Relaxed surfaces of LiCu2Se2 (P-421m)

Miller indices refer to the conventional cell with roughly a = 6.5 Å, c = 4.3 Å. A slab's termination, or an adsorbate's site, needn't be the most stable one. Unless it was free, the lattice is the bulk crystal's, which may come from another functional.

A (001) slab (12 Cu, 6 Li and 12 Se atoms), relaxed in r2SCAN:
30
Lattice="6.7703 0 0 0 6.7703 0 0 0 23.8947" pbc="T T F"
Se 1.388 1.997 6.923
Se 5.382 4.773 6.923
Cu 5.934 2.549 7.591
Cu 0.836 4.221 7.591
Li 0 0 7.803
Li 3.385 3.385 7.803
Cu 2.305 1.08 8.92
Cu 4.465 5.69 8.92
Se 4.715 1.33 9.096
Se 2.055 5.44 9.096
Cu 5.8 2.415 10.95
Cu 0.97 4.355 10.95
Se 1.418 1.967 10.967
Se 5.352 4.803 10.967
Li 0 0 11.947
Li 3.385 3.385 11.947
Cu 2.415 0.97 12.945
Se 4.803 1.418 12.928
Se 1.967 5.352 12.928
Cu 4.355 5.8 12.945
Se 1.33 2.055 14.799
Se 5.44 4.715 14.799
Cu 5.69 2.305 14.975
Cu 1.08 4.465 14.975
Li 0 0 16.091
Li 3.385 3.385 16.091
Cu 2.549 0.836 16.303
Cu 4.221 5.934 16.303
Se 4.773 1.388 16.972
Se 1.997 5.382 16.972
